Relaxed structures from a DFT study of Mg at the Σ17 (410)[001] symmetric tilt grain boundary in fcc Cu

They can include metastable forms and reference structures, such as a clean host or a free molecule. Learned potentials proposed many of the starting structures, and made any amorphous part.

A periodic cell (Cu161Mg), relaxed in r2SCAN with the first 27 atoms held:
162
Lattice="5.3635 -7.3714 0 5.3635 7.3714 0 0 0 23.923" pbc="T T T"
Cu 3.576 -4.219 0
Cu 7.151 -4.219 0
Cu 1.788 -2.368 0
Cu 5.363 -2.368 0
Cu 8.939 -2.368 0
Cu 3.576 -0.563 0
Cu 7.151 -0.563 0
Cu 5.363 3.152 0
Cu 5.363 6.808 0
Cu 5.363 -5.794 1.153
Cu 3.576 1.577 1.153
Cu 7.151 1.577 1.153
Cu 1.788 -0.205 1.53
Cu 5.363 -0.205 1.53
Cu 8.939 -0.205 1.53
Cu 3.576 -2.046 1.851
Cu 7.151 -2.046 1.851
Cu 5.363 5.325 1.851
Cu 3.576 -2.046 22.072
Cu 7.151 -2.046 22.072
Cu 5.363 5.325 22.072
Cu 1.788 -0.205 22.393
Cu 5.363 -0.205 22.393
Cu 8.939 -0.205 22.393
Cu 5.363 -5.794 22.77
Cu 3.576 1.577 22.77
Cu 7.151 1.577 22.77
Cu 5.364 -3.661 2.189
Cu 3.576 3.71 2.191
Cu 7.151 3.71 2.191
Cu 1.788 2.006 2.729
Cu 5.364 2.006 2.731
Cu 8.939 2.006 2.729
Cu 5.364 -7.179 3.199
Cu 3.577 0.19 3.201
Cu 7.152 0.19 3.201
Cu 1.791 -1.552 3.607
Cu 5.366 -1.554 3.608
Cu 8.94 -1.552 3.607
Cu 3.578 -3.254 4.019
Cu 7.152 -3.254 4.019
Cu 5.365 4.119 4.019
Cu 5.366 -4.968 4.429
Cu 3.578 2.402 4.428
Cu 7.154 2.402 4.428
Cu 5.366 0.646 4.886
Cu 1.791 0.652 4.883
Cu 8.941 0.652 4.884
Cu 3.581 -1.103 5.345
Cu 7.154 -1.103 5.346
Cu 5.368 6.275 5.338
Cu 5.368 -2.83 5.772
Cu 3.579 4.543 5.766
Cu 7.158 4.543 5.765
Cu 3.579 -4.549 6.176
Cu 7.158 -4.549 6.176
Cu 5.369 2.815 6.168
Cu 5.369 -6.27 6.595
Cu 3.584 1.093 6.595
Cu 7.154 1.092 6.596
Cu 1.794 -0.649 7.045
Cu 8.947 -0.65 7.046
Cu 5.371 -0.662 7.059
Cu 3.581 -2.41 7.518
Cu 7.162 -2.411 7.518
Cu 5.371 4.96 7.489
Cu 5.371 -4.12 7.931
Cu 3.596 3.242 7.922
Cu 7.146 3.241 7.922
Cu 5.371 1.535 8.34
Cu 1.8 1.551 8.332
Cu 8.941 1.55 8.332
Cu 3.581 -0.201 8.738
Cu 7.165 -0.201 8.738
Cu 5.373 7.18 8.731
Cu 1.765 -2.001 9.182
Cu 5.373 -2.018 9.237
Cu 8.982 -2.002 9.184
Cu 3.545 -3.717 9.751
Cu 7.199 -3.716 9.75
Cu 5.374 3.66 9.767
Cu 5.373 -5.323 10.087
Cu 3.606 2.018 10.094
Cu 7.14 2.017 10.094
Cu 1.785 0.222 10.411
Cu 5.374 0.158 10.426
Cu 8.964 0.22 10.411
Cu 3.491 -1.562 10.787
Cu 7.255 -1.562 10.786
Cu 5.377 5.806 10.806
Cu 5.374 -6.785 11.958
Mg 5.373 -3.118 11.961
Cu 3.595 0.538 11.958
Cu 7.154 0.538 11.958
Cu 1.86 2.315 11.96
Cu 5.373 2.344 11.959
Cu 8.886 2.314 11.96
Cu 3.596 4.201 11.958
Cu 7.15 4.201 11.968
Cu 3.492 -1.563 13.134
Cu 7.256 -1.565 13.133
Cu 5.372 5.803 13.114
Cu 1.783 0.221 13.507
Cu 5.373 0.159 13.492
Cu 8.962 0.222 13.507
Cu 5.372 -5.326 13.832
Cu 3.605 2.016 13.824
Cu 7.139 2.016 13.824
Cu 3.544 -3.719 14.171
Cu 7.198 -3.719 14.171
Cu 5.371 3.657 14.155
Cu 1.763 -2.003 14.737
Cu 5.372 -2.019 14.683
Cu 8.98 -2.003 14.738
Cu 3.579 -0.202 15.181
Cu 7.163 -0.202 15.181
Cu 5.371 7.179 15.187
Cu 1.8 1.549 15.589
Cu 5.371 1.533 15.581
Cu 8.941 1.549 15.59
Cu 5.371 -4.122 15.988
Cu 3.595 3.239 15.998
Cu 7.145 3.239 15.998
Cu 3.58 -2.41 16.402
Cu 7.161 -2.411 16.402
Cu 5.37 4.96 16.432
Cu 5.369 -0.662 16.862
Cu 1.793 -0.65 16.876
Cu 8.945 -0.65 16.876
Cu 5.368 -6.272 17.325
Cu 3.583 1.091 17.325
Cu 7.153 1.091 17.325
Cu 3.579 -4.549 17.745
Cu 7.158 -4.549 17.745
Cu 5.368 2.815 17.753
Cu 5.367 -2.83 18.148
Cu 3.578 4.542 18.155
Cu 7.157 4.542 18.155
Cu 3.581 -1.102 18.576
Cu 7.153 -1.102 18.576
Cu 5.367 6.276 18.583
Cu 5.367 0.645 19.035
Cu 1.792 0.651 19.037
Cu 8.941 0.651 19.037
Cu 5.365 -4.968 19.493
Cu 3.578 2.401 19.494
Cu 7.154 2.401 19.494
Cu 3.578 -3.253 19.904
Cu 7.152 -3.253 19.903
Cu 5.365 4.12 19.904
Cu 1.79 -1.552 20.313
Cu 5.365 -1.554 20.312
Cu 8.939 -1.552 20.313
Cu 5.365 -7.179 20.723
Cu 3.578 0.19 20.722
Cu 7.152 0.19 20.722
Cu 1.789 2.007 21.193
Cu 5.365 2.006 21.191
Cu 8.94 2.007 21.193
Cu 5.364 -3.661 21.732
Cu 3.576 3.711 21.73
Cu 7.152 3.711 21.73

A periodic cell (Cu161Mg), relaxed in r2SCAN with the first 27 atoms held:
162
Lattice="5.3635 -7.3714 0 5.3635 7.3714 0 0 0 23.923" pbc="T T T"
Cu 3.576 -4.219 0
Cu 7.151 -4.219 0
Cu 1.788 -2.368 0
Cu 5.363 -2.368 0
Cu 8.939 -2.368 0
Cu 3.576 -0.563 0
Cu 7.151 -0.563 0
Cu 5.363 3.152 0
Cu 5.363 6.808 0
Cu 5.363 -5.794 1.153
Cu 3.576 1.577 1.153
Cu 7.151 1.577 1.153
Cu 1.788 -0.205 1.53
Cu 5.363 -0.205 1.53
Cu 8.939 -0.205 1.53
Cu 3.576 -2.046 1.851
Cu 7.151 -2.046 1.851
Cu 5.363 5.325 1.851
Cu 3.576 -2.046 22.072
Cu 7.151 -2.046 22.072
Cu 5.363 5.325 22.072
Cu 1.788 -0.205 22.393
Cu 5.363 -0.205 22.393
Cu 8.939 -0.205 22.393
Cu 5.363 -5.794 22.77
Cu 3.576 1.577 22.77
Cu 7.151 1.577 22.77
Cu 5.363 -3.662 2.188
Cu 3.577 3.709 2.188
Cu 7.151 3.71 2.188
Cu 1.788 2.007 2.728
Cu 5.364 2.005 2.729
Cu 8.939 2.006 2.728
Cu 5.364 -7.179 3.198
Cu 3.577 0.192 3.198
Cu 7.153 0.189 3.195
Cu 1.79 -1.55 3.606
Cu 5.365 -1.554 3.602
Cu 8.943 -1.554 3.602
Cu 3.574 -3.254 4.015
Cu 7.154 -3.255 4.014
Cu 5.369 4.118 4.015
Cu 5.362 -4.969 4.425
Cu 3.582 2.402 4.426
Cu 7.154 2.398 4.425
Cu 5.37 0.644 4.881
Cu 8.939 0.645 4.881
Cu 1.791 0.655 4.881
Cu 3.582 -1.098 5.336
Cu 7.156 -1.103 5.332
Cu 5.366 6.273 5.337
Cu 5.364 -2.828 5.756
Cu 3.586 4.543 5.756
Cu 7.156 4.543 5.763
Cu 3.569 -4.555 6.168
Cu 7.156 -4.546 6.167
Cu 5.383 2.815 6.168
Cu 5.357 -6.276 6.588
Cu 3.593 1.096 6.588
Cu 7.158 1.08 6.599
Cu 1.795 -0.645 7.031
Cu 5.375 -0.662 7.055
Cu 8.944 -0.662 7.056
Cu 3.581 -2.407 7.497
Cu 7.16 -2.395 7.486
Cu 5.375 4.964 7.497
Cu 5.341 -4.123 7.898
Cu 3.615 3.248 7.898
Cu 7.161 3.242 7.931
Cu 1.795 1.545 8.305
Cu 5.396 1.535 8.337
Cu 8.922 1.534 8.337
Cu 3.59 -0.191 8.726
Cu 5.369 7.179 8.725
Cu 7.161 -0.229 8.766
Cu 1.8 -1.984 9.156
Cu 5.341 -2.022 9.227
Cu 8.983 -2.024 9.23
Cu 7.161 -3.716 9.593
Cu 3.547 -3.703 9.773
Cu 5.414 3.67 9.773
Cu 5.335 -5.332 10.051
Cu 3.624 2.042 10.052
Cu 7.162 2.003 10.118
Cu 5.366 0.169 10.431
Cu 8.959 0.167 10.431
Cu 1.799 0.257 10.391
Cu 7.161 -1.667 10.803
Cu 3.498 -1.537 10.794
Cu 5.468 5.836 10.793
Cu 5.164 -3.008 11.942
Cu 3.793 4.364 11.915
Cu 5.382 -6.787 11.96
Mg 7.161 -4.773 11.967
Cu 7.162 0.488 11.958
Cu 3.578 0.585 11.96
Cu 5.367 2.337 11.961
Cu 8.953 2.336 11.961
Cu 7.16 4.179 11.97
Cu 7.163 -1.683 13.11
Cu 3.509 -1.546 13.124
Cu 5.442 5.822 13.123
Cu 1.795 0.243 13.525
Cu 5.367 0.166 13.486
Cu 8.954 0.166 13.487
Cu 7.159 2.002 13.801
Cu 5.335 -5.342 13.874
Cu 3.62 2.029 13.874
Cu 3.549 -3.709 14.151
Cu 5.403 3.661 14.151
Cu 7.158 -3.723 14.34
Cu 5.344 -2.027 14.694
Cu 8.974 -2.027 14.697
Cu 1.794 -1.994 14.751
Cu 3.588 -0.201 15.192
Cu 7.158 -0.235 15.151
Cu 5.365 7.17 15.192
Cu 1.794 1.534 15.617
Cu 5.395 1.528 15.586
Cu 8.92 1.529 15.586
Cu 5.338 -4.13 16.025
Cu 3.614 3.24 16.024
Cu 7.157 3.236 15.988
Cu 3.577 -2.411 16.421
Cu 7.157 -2.398 16.44
Cu 5.374 4.959 16.422
Cu 1.793 -0.652 16.886
Cu 5.372 -0.666 16.866
Cu 8.94 -0.665 16.868
Cu 5.356 -6.282 17.331
Cu 3.591 1.089 17.332
Cu 7.156 1.075 17.322
Cu 3.566 -4.559 17.755
Cu 7.156 -4.551 17.754
Cu 5.382 2.812 17.755
Cu 5.361 -2.832 18.166
Cu 3.584 4.539 18.166
Cu 7.155 4.539 18.158
Cu 3.581 -1.101 18.584
Cu 7.154 -1.104 18.592
Cu 5.365 6.27 18.584
Cu 5.37 0.641 19.04
Cu 8.939 0.642 19.04
Cu 1.79 0.651 19.038
Cu 5.362 -4.972 19.496
Cu 3.581 2.399 19.495
Cu 7.153 2.394 19.498
Cu 3.574 -3.255 19.908
Cu 7.153 -3.256 19.908
Cu 5.368 4.117 19.908
Cu 1.789 -1.552 20.315
Cu 5.363 -1.555 20.319
Cu 8.942 -1.555 20.319
Cu 5.365 -7.181 20.724
Cu 3.576 0.191 20.724
Cu 7.153 0.188 20.728
Cu 1.789 2.005 21.193
Cu 5.364 2.005 21.194
Cu 8.94 2.005 21.194
Cu 5.364 -3.662 21.733
Cu 3.577 3.709 21.733
Cu 7.151 3.71 21.733

A periodic cell (Cu162Mg), relaxed in r2SCAN with the first 27 atoms held:
163
Lattice="5.3635 -7.3714 0 5.3635 7.3714 0 0 0 23.923" pbc="T T T"
Cu 3.576 -4.219 0
Cu 7.151 -4.219 0
Cu 1.788 -2.368 0
Cu 5.363 -2.368 0
Cu 8.939 -2.368 0
Cu 3.576 -0.563 0
Cu 7.151 -0.563 0
Cu 5.363 3.152 0
Cu 5.363 6.808 0
Cu 5.363 -5.794 1.153
Cu 3.576 1.577 1.153
Cu 7.151 1.577 1.153
Cu 1.788 -0.205 1.53
Cu 5.363 -0.205 1.53
Cu 8.939 -0.205 1.53
Cu 3.576 -2.046 1.851
Cu 7.151 -2.046 1.851
Cu 5.363 5.325 1.851
Cu 3.576 -2.046 22.072
Cu 7.151 -2.046 22.072
Cu 5.363 5.325 22.072
Cu 1.788 -0.205 22.393
Cu 5.363 -0.205 22.393
Cu 8.939 -0.205 22.393
Cu 5.363 -5.794 22.77
Cu 3.576 1.577 22.77
Cu 7.151 1.577 22.77
Cu 5.364 -3.661 2.178
Cu 3.576 3.71 2.183
Cu 7.152 3.71 2.183
Cu 1.787 2.007 2.719
Cu 5.364 2.005 2.726
Cu 8.941 2.007 2.719
Cu 5.364 -7.184 3.19
Cu 3.578 0.188 3.196
Cu 7.151 0.187 3.196
Cu 1.795 -1.556 3.599
Cu 5.366 -1.556 3.6
Cu 8.936 -1.556 3.599
Cu 3.585 -3.258 4.006
Cu 7.146 -3.257 4.006
Cu 5.365 4.122 4.002
Cu 5.366 -4.972 4.413
Cu 3.571 2.399 4.41
Cu 7.16 2.399 4.41
Cu 1.789 0.647 4.866
Cu 5.367 0.638 4.878
Cu 8.944 0.647 4.866
Cu 3.588 -1.11 5.337
Cu 7.148 -1.11 5.338
Cu 5.368 6.266 5.319
Cu 3.564 4.535 5.745
Cu 7.173 4.535 5.744
Cu 5.369 -2.831 5.761
Cu 5.369 2.819 6.116
Cu 3.589 -4.553 6.158
Cu 7.147 -4.552 6.158
Cu 5.369 -6.277 6.576
Cu 3.574 1.084 6.566
Cu 7.165 1.084 6.567
Cu 1.79 -0.665 7.014
Cu 8.951 -0.665 7.015
Cu 5.371 -0.67 7.069
Cu 5.372 4.93 7.442
Cu 3.595 -2.414 7.519
Cu 7.148 -2.415 7.52
Cu 5.371 -4.113 7.924
Cu 3.58 3.232 7.886
Cu 7.163 3.232 7.887
Cu 5.37 1.576 8.233
Cu 1.795 1.528 8.299
Cu 8.948 1.529 8.3
Cu 3.555 -0.216 8.712
Cu 7.191 -0.216 8.711
Cu 5.373 7.15 8.701
Cu 1.735 -2.026 9.133
Cu 9.015 -2.027 9.136
Cu 5.372 -2.006 9.313
Cu 3.559 -3.754 9.719
Cu 7.187 -3.755 9.717
Cu 5.375 3.635 9.754
Cu 5.373 -5.39 10.03
Cu 3.588 2.015 10.065
Cu 7.161 2.014 10.066
Cu 5.375 0.337 10.233
Cu 1.783 0.205 10.399
Cu 8.967 0.201 10.399
Cu 3.378 -1.633 10.772
Cu 7.367 -1.632 10.767
Cu 5.38 5.796 10.801
Cu 5.374 -6.773 11.957
Mg 5.374 -3.529 11.961
Cu 5.374 -1.179 11.962
Cu 3.633 0.501 11.957
Cu 7.117 0.5 11.959
Cu 1.949 2.243 11.959
Cu 8.799 2.242 11.961
Cu 5.375 2.317 11.959
Cu 3.666 4.15 11.957
Cu 7.083 4.15 11.972
Cu 7.372 -1.638 13.146
Cu 5.37 5.794 13.119
Cu 3.38 -1.632 13.152
Cu 1.78 0.202 13.518
Cu 8.966 0.202 13.519
Cu 5.372 0.344 13.685
Cu 5.372 -5.393 13.888
Cu 3.584 2.015 13.853
Cu 7.16 2.014 13.853
Cu 3.558 -3.756 14.203
Cu 7.184 -3.756 14.203
Cu 5.37 3.632 14.169
Cu 5.374 -2.004 14.606
Cu 1.731 -2.028 14.784
Cu 9.011 -2.028 14.787
Cu 3.553 -0.216 15.207
Cu 7.19 -0.217 15.205
Cu 5.372 7.148 15.218
Cu 1.793 1.527 15.62
Cu 8.948 1.528 15.621
Cu 5.37 1.575 15.689
Cu 5.37 -4.115 15.995
Cu 3.577 3.23 16.034
Cu 7.162 3.231 16.034
Cu 3.594 -2.414 16.4
Cu 7.147 -2.414 16.402
Cu 5.369 4.93 16.478
Cu 1.788 -0.666 16.906
Cu 5.37 -0.669 16.852
Cu 8.949 -0.665 16.906
Cu 5.369 -6.279 17.344
Cu 3.572 1.083 17.354
Cu 7.164 1.082 17.354
Cu 3.59 -4.552 17.763
Cu 7.147 -4.553 17.763
Cu 5.368 2.819 17.805
Cu 5.367 -2.831 18.158
Cu 3.563 4.535 18.176
Cu 7.172 4.535 18.176
Cu 3.587 -1.109 18.584
Cu 7.147 -1.109 18.585
Cu 5.367 6.266 18.602
Cu 5.366 0.638 19.041
Cu 1.789 0.646 19.055
Cu 8.944 0.646 19.054
Cu 5.365 -4.972 19.508
Cu 3.571 2.399 19.512
Cu 7.16 2.399 19.512
Cu 3.585 -3.256 19.916
Cu 7.146 -3.256 19.916
Cu 5.365 4.122 19.921
Cu 1.795 -1.555 20.321
Cu 5.365 -1.556 20.32
Cu 8.935 -1.555 20.322
Cu 5.364 -7.184 20.732
Cu 3.579 0.188 20.727
Cu 7.15 0.187 20.727
Cu 1.787 2.007 21.203
Cu 5.365 2.005 21.196
Cu 8.941 2.007 21.203
Cu 5.364 -3.66 21.743
Cu 3.576 3.711 21.738
Cu 7.152 3.711 21.739

A periodic cell (Cu161Mg), relaxed in r2SCAN with the first 27 atoms held:
162
Lattice="5.3635 -7.3714 0 5.3635 7.3714 0 0 0 23.923" pbc="T T T"
Cu 3.576 -4.219 0
Cu 7.151 -4.219 0
Cu 1.788 -2.368 0
Cu 5.363 -2.368 0
Cu 8.939 -2.368 0
Cu 3.576 -0.563 0
Cu 7.151 -0.563 0
Cu 5.363 3.152 0
Cu 5.363 6.808 0
Cu 5.363 -5.794 1.153
Cu 3.576 1.577 1.153
Cu 7.151 1.577 1.153
Cu 1.788 -0.205 1.53
Cu 5.363 -0.205 1.53
Cu 8.939 -0.205 1.53
Cu 3.576 -2.046 1.851
Cu 7.151 -2.046 1.851
Cu 5.363 5.325 1.851
Cu 3.576 -2.046 22.072
Cu 7.151 -2.046 22.072
Cu 5.363 5.325 22.072
Cu 1.788 -0.205 22.393
Cu 5.363 -0.205 22.393
Cu 8.939 -0.205 22.393
Cu 5.363 -5.794 22.77
Cu 3.576 1.577 22.77
Cu 7.151 1.577 22.77
Cu 5.365 -3.662 2.191
Cu 3.574 3.71 2.191
Cu 7.152 3.71 2.187
Cu 1.788 2.005 2.732
Cu 5.361 2.007 2.727
Cu 8.943 2.007 2.726
Cu 5.367 -7.18 3.2
Cu 3.574 0.191 3.199
Cu 7.152 0.192 3.195
Cu 1.79 -1.555 3.605
Cu 5.364 -1.554 3.606
Cu 8.943 -1.554 3.606
Cu 3.578 -3.255 4.016
Cu 7.153 -3.255 4.021
Cu 5.365 4.116 4.016
Cu 5.368 -4.97 4.432
Cu 3.575 2.401 4.431
Cu 7.154 2.399 4.417
Cu 1.791 0.648 4.891
Cu 5.363 0.651 4.876
Cu 8.945 0.651 4.877
Cu 3.575 -1.104 5.34
Cu 7.156 -1.096 5.327
Cu 5.373 6.268 5.34
Cu 5.364 -2.829 5.766
Cu 3.585 4.542 5.766
Cu 7.156 4.535 5.763
Cu 3.575 -4.555 6.167
Cu 7.157 -4.55 6.185
Cu 5.375 2.816 6.166
Cu 5.37 -6.282 6.598
Cu 3.581 1.089 6.599
Cu 7.157 1.096 6.586
Cu 5.367 -0.646 7.032
Cu 8.951 -0.645 7.032
Cu 1.796 -0.675 7.058
Cu 3.576 -2.413 7.511
Cu 7.159 -2.393 7.483
Cu 5.38 4.96 7.511
Cu 5.358 -4.13 7.919
Cu 3.598 3.243 7.917
Cu 7.159 3.248 7.929
Cu 1.796 1.514 8.327
Cu 5.382 1.54 8.331
Cu 8.937 1.541 8.331
Cu 3.579 -0.211 8.746
Cu 7.161 -0.185 8.731
Cu 5.379 7.161 8.746
Cu 5.368 -1.949 9.174
Cu 8.954 -1.947 9.173
Cu 1.799 -2.031 9.256
Cu 3.629 -3.713 9.756
Cu 5.328 3.659 9.755
Mg 7.162 -3.713 9.872
Cu 5.329 -5.417 10.091
Cu 3.631 1.953 10.088
Cu 7.16 2.079 10.111
Cu 1.798 0.189 10.444
Cu 5.39 0.214 10.436
Cu 8.934 0.215 10.437
Cu 3.627 -1.59 10.818
Cu 7.162 -1.475 10.825
Cu 5.334 5.781 10.817
Cu 7.161 4.222 11.915
Cu 5.365 -6.833 11.982
Cu 3.595 0.539 11.982
Cu 7.161 0.625 11.986
Cu 5.355 2.386 11.972
Cu 8.964 2.384 11.972
Cu 5.391 -3.162 12.126
Cu 1.796 2.286 12.057
Cu 3.563 4.211 12.127
Cu 3.571 -1.594 13.129
Cu 7.159 -1.56 13.127
Cu 5.388 5.776 13.128
Cu 1.797 0.17 13.515
Cu 5.378 0.203 13.508
Cu 8.941 0.202 13.508
Cu 5.366 -5.348 13.842
Cu 3.59 2.024 13.842
Cu 7.16 2.058 13.845
Cu 3.59 -3.719 14.185
Cu 7.159 -3.711 14.175
Cu 5.365 3.652 14.186
Cu 1.796 -2.024 14.726
Cu 5.371 -2.009 14.711
Cu 8.948 -2.009 14.71
Cu 3.587 -0.204 15.181
Cu 7.159 -0.196 15.185
Cu 5.367 7.167 15.18
Cu 1.795 1.54 15.587
Cu 5.371 1.543 15.597
Cu 8.945 1.543 15.596
Cu 5.374 -4.127 16.002
Cu 3.579 3.245 16.002
Cu 7.158 3.242 16.012
Cu 3.585 -2.41 16.417
Cu 7.158 -2.407 16.412
Cu 5.367 4.961 16.417
Cu 1.793 -0.657 16.87
Cu 5.369 -0.657 16.872
Cu 8.944 -0.657 16.871
Cu 5.369 -6.281 17.325
Cu 3.579 1.091 17.326
Cu 7.156 1.091 17.331
Cu 7.156 -4.552 17.749
Cu 3.583 -4.551 17.753
Cu 5.365 2.82 17.753
Cu 5.369 -2.829 18.157
Cu 3.577 4.542 18.157
Cu 7.155 4.542 18.159
Cu 3.579 -1.101 18.581
Cu 7.155 -1.101 18.581
Cu 5.367 6.271 18.581
Cu 1.791 0.647 19.037
Cu 5.365 0.647 19.037
Cu 8.943 0.647 19.037
Cu 5.367 -4.971 19.495
Cu 3.576 2.4 19.495
Cu 7.153 2.401 19.495
Cu 3.579 -3.253 19.906
Cu 7.153 -3.253 19.906
Cu 5.364 4.119 19.906
Cu 1.789 -1.553 20.315
Cu 5.365 -1.552 20.315
Cu 8.94 -1.553 20.314
Cu 5.365 -7.181 20.723
Cu 3.577 0.19 20.724
Cu 7.153 0.191 20.723
Cu 1.788 2.006 21.193
Cu 5.364 2.006 21.192
Cu 8.94 2.006 21.192
Cu 5.364 -3.661 21.733
Cu 3.576 3.71 21.732
Cu 7.152 3.71 21.732

A periodic cell (Cu161Mg), relaxed in r2SCAN with the first 27 atoms held:
162
Lattice="5.3635 -7.3714 0 5.3635 7.3714 0 0 0 23.923" pbc="T T T"
Cu 3.576 -4.219 0
Cu 7.151 -4.219 0
Cu 1.788 -2.368 0
Cu 5.363 -2.368 0
Cu 8.939 -2.368 0
Cu 3.576 -0.563 0
Cu 7.151 -0.563 0
Cu 5.363 3.152 0
Cu 5.363 6.808 0
Cu 5.363 -5.794 1.153
Cu 3.576 1.577 1.153
Cu 7.151 1.577 1.153
Cu 1.788 -0.205 1.53
Cu 5.363 -0.205 1.53
Cu 8.939 -0.205 1.53
Cu 3.576 -2.046 1.851
Cu 7.151 -2.046 1.851
Cu 5.363 5.325 1.851
Cu 3.576 -2.046 22.072
Cu 7.151 -2.046 22.072
Cu 5.363 5.325 22.072
Cu 1.788 -0.205 22.393
Cu 5.363 -0.205 22.393
Cu 8.939 -0.205 22.393
Cu 5.363 -5.794 22.77
Cu 3.576 1.577 22.77
Cu 7.151 1.577 22.77
Cu 5.365 -3.664 2.19
Cu 3.575 3.707 2.19
Cu 7.151 3.707 2.186
Cu 1.788 1.998 2.732
Cu 5.363 2.002 2.728
Cu 8.941 2.002 2.728
Cu 5.367 -7.188 3.199
Cu 3.574 0.183 3.199
Cu 7.152 0.187 3.196
Cu 1.79 -1.563 3.604
Cu 5.363 -1.56 3.604
Cu 8.944 -1.559 3.604
Cu 3.577 -3.263 4.013
Cu 7.153 -3.263 4.014
Cu 5.366 4.109 4.014
Cu 5.368 -4.984 4.427
Cu 3.575 2.388 4.426
Cu 7.153 2.394 4.423
Cu 1.791 0.627 4.89
Cu 5.362 0.639 4.878
Cu 8.947 0.64 4.878
Cu 3.574 -1.116 5.343
Cu 7.156 -1.112 5.325
Cu 5.374 6.255 5.343
Cu 5.365 -2.845 5.758
Cu 3.584 4.526 5.757
Cu 7.156 4.53 5.764
Cu 3.586 -4.566 6.165
Cu 7.157 -4.575 6.164
Cu 5.363 2.805 6.165
Cu 5.376 -6.3 6.599
Cu 3.575 1.071 6.599
Cu 7.157 1.079 6.581
Cu 5.375 -0.668 7.029
Cu 8.941 -0.667 7.028
Cu 1.795 -0.683 7.086
Cu 3.587 -2.431 7.509
Cu 7.159 -2.435 7.468
Cu 5.368 4.94 7.507
Cu 5.383 -4.153 7.917
Cu 3.572 3.218 7.918
Cu 7.159 3.218 7.898
Cu 5.368 1.532 8.32
Cu 8.95 1.533 8.32
Cu 1.795 1.513 8.354
Cu 3.609 -0.235 8.742
Cu 7.16 -0.211 8.72
Cu 5.349 7.136 8.742
Cu 1.797 -2.084 9.245
Cu 5.425 -2.025 9.159
Cu 8.898 -2.024 9.156
Cu 3.597 -3.724 9.722
Cu 5.359 3.646 9.721
Cu 7.162 -3.745 9.76
Cu 5.356 -5.334 10.112
Cu 3.602 2.035 10.11
Cu 7.16 2.048 10.083
Cu 5.404 0.206 10.394
Cu 8.92 0.207 10.393
Mg 1.797 0.054 10.606
Cu 3.763 -1.634 10.815
Cu 7.164 -1.602 10.818
Cu 5.196 5.737 10.815
Cu 7.16 4.316 11.803
Cu 5.243 -6.767 12.008
Cu 3.716 0.603 12.007
Cu 7.162 0.573 11.956
Cu 1.797 2.38 11.986
Cu 5.419 2.427 11.96
Cu 8.9 2.428 11.96
Cu 5.394 -3.172 12.116
Cu 3.563 4.201 12.123
Cu 7.16 -1.56 13.133
Cu 3.545 -1.546 13.11
Cu 5.414 5.825 13.109
Cu 1.797 0.263 13.468
Cu 5.419 0.212 13.552
Cu 8.901 0.212 13.553
Cu 5.35 -5.295 13.839
Cu 7.159 2.049 13.831
Cu 3.606 2.076 13.838
Cu 3.56 -3.683 14.172
Cu 7.159 -3.698 14.183
Cu 5.395 3.688 14.172
Cu 1.796 -1.965 14.729
Cu 5.353 -2.003 14.698
Cu 8.965 -2.004 14.697
Cu 3.577 -0.17 15.169
Cu 7.159 -0.199 15.218
Cu 5.377 7.202 15.168
Cu 1.795 1.568 15.586
Cu 5.376 1.569 15.601
Cu 8.94 1.569 15.601
Cu 5.364 -4.107 16.005
Cu 3.588 3.265 16.005
Cu 7.158 3.27 15.998
Cu 3.58 -2.387 16.414
Cu 7.158 -2.398 16.409
Cu 5.372 4.984 16.414
Cu 1.793 -0.63 16.873
Cu 5.359 -0.644 16.867
Cu 8.954 -0.644 16.867
Cu 5.368 -6.262 17.324
Cu 3.58 1.109 17.325
Cu 7.156 1.11 17.334
Cu 7.156 -4.537 17.749
Cu 3.579 -4.533 17.754
Cu 5.37 2.838 17.754
Cu 5.366 -2.815 18.156
Cu 3.58 4.556 18.156
Cu 7.155 4.558 18.157
Cu 3.577 -1.088 18.582
Cu 7.155 -1.089 18.574
Cu 5.369 6.284 18.582
Cu 1.791 0.661 19.039
Cu 5.365 0.658 19.035
Cu 8.944 0.658 19.035
Cu 5.366 -4.96 19.495
Cu 3.577 2.411 19.494
Cu 7.153 2.412 19.498
Cu 3.577 -3.244 19.906
Cu 7.153 -3.244 19.904
Cu 5.365 4.127 19.906
Cu 1.789 -1.546 20.316
Cu 5.366 -1.546 20.314
Cu 8.94 -1.546 20.313
Cu 5.364 -7.174 20.723
Cu 3.576 0.197 20.724
Cu 7.153 0.196 20.721
Cu 1.789 2.012 21.195
Cu 5.364 2.01 21.193
Cu 8.941 2.011 21.193
Cu 5.364 -3.658 21.732
Cu 3.576 3.713 21.732
Cu 7.152 3.713 21.733
